Relaxed point defects in Sr2BiF (P21/c)

Each is one defect in a periodic cell, named by the atoms that it adds and removes. Nearby atoms may have rearranged, and its site needn't be the most stable one. Unless it was free, the lattice is the bulk crystal's, which may come from another functional.

One interstitial H atom (Bi12F12HSr24, charge +1), loosely relaxed in r2SCAN:
49
Lattice="-1.544 -7.1154 7.3562 -8.0112 0 -7.3637 11.0993 -7.1154 -7.3486" pbc="T T T"
Sr 1.543 -9.034 -10.229
F 2.993 -10.995 -9.986
Bi 4.618 -7.343 -9.507
Sr 8.003 -7.038 -8.953
Sr -1.598 -6.993 -8.895
Bi -0.876 -3.609 -8.761
F 0.793 -7.442 -8.53
Sr 2.107 -12.513 -8.292
Sr 2.061 -5.388 -8.231
Sr 0.913 -8.848 -6.512
F 2.302 -13.953 -6.247
Bi 3.902 -10.563 -6.17
F 2.256 -6.828 -6.241
Bi -5.648 -3.532 -6.032
Sr 4.602 -7.192 -5.561
Sr 7.181 -10.8 -5.47
Sr -2.345 -10.803 -5.309
Sr -2.348 -3.685 -5.35
Bi -1.645 -7.08 -5.098
Bi 7.94 -7.06 -5.104
F 0.017 -3.267 -4.858
F 0.047 -10.397 -4.835
Sr 1.375 -12.405 -4.613
Sr 1.321 -5.295 -4.571
H 3.683 -13.213 -3.471
Sr 0.138 -1.857 -2.856
Sr 0.172 -8.993 -2.836
F 1.524 -11.064 -2.568
F 1.474 -3.875 -2.576
Bi -6.414 -7.193 -2.359
Bi 3.136 -7.183 -2.299
Sr -5.668 -3.637 -2.284
Sr 3.852 -3.469 -2.133
Sr 3.844 -10.5 -1.99
Sr -3.091 -7.029 -1.703
Bi 7.099 -10.772 -1.352
Bi -2.415 -3.623 -1.422
F -0.736 -7.435 -1.189
F -0.737 -0.32 -1.165
Sr 0.578 -5.408 -0.907
Sr -0.641 -8.843 0.833
Sr -0.606 -1.737 0.842
F 0.702 -6.837 1.096
Bi 2.366 -10.645 1.34
Sr -6.399 -7.281 1.292
Sr 3.07 -7.259 1.577
Bi -3.217 -7.071 2.263
F -1.567 -3.289 2.46
Sr -0.249 -5.312 2.737
